Relaxed crystal structures

Sc2ZrBC3 (P4/mmm), no spin, relaxed in r2SCAN:
{"group": "P4/mmm", "cell": {"a": 3.337, "c": 7.67}, "sites": [["Zr", "1a", 0, 0, 0], ["Sc", "2h", 0.5, 0.5, 0.2893], ["B", "1b", 0, 0, 0.5], ["C", "1c", 0.5, 0.5, 0], ["C", "2g", 0, 0, 0.3081]]}
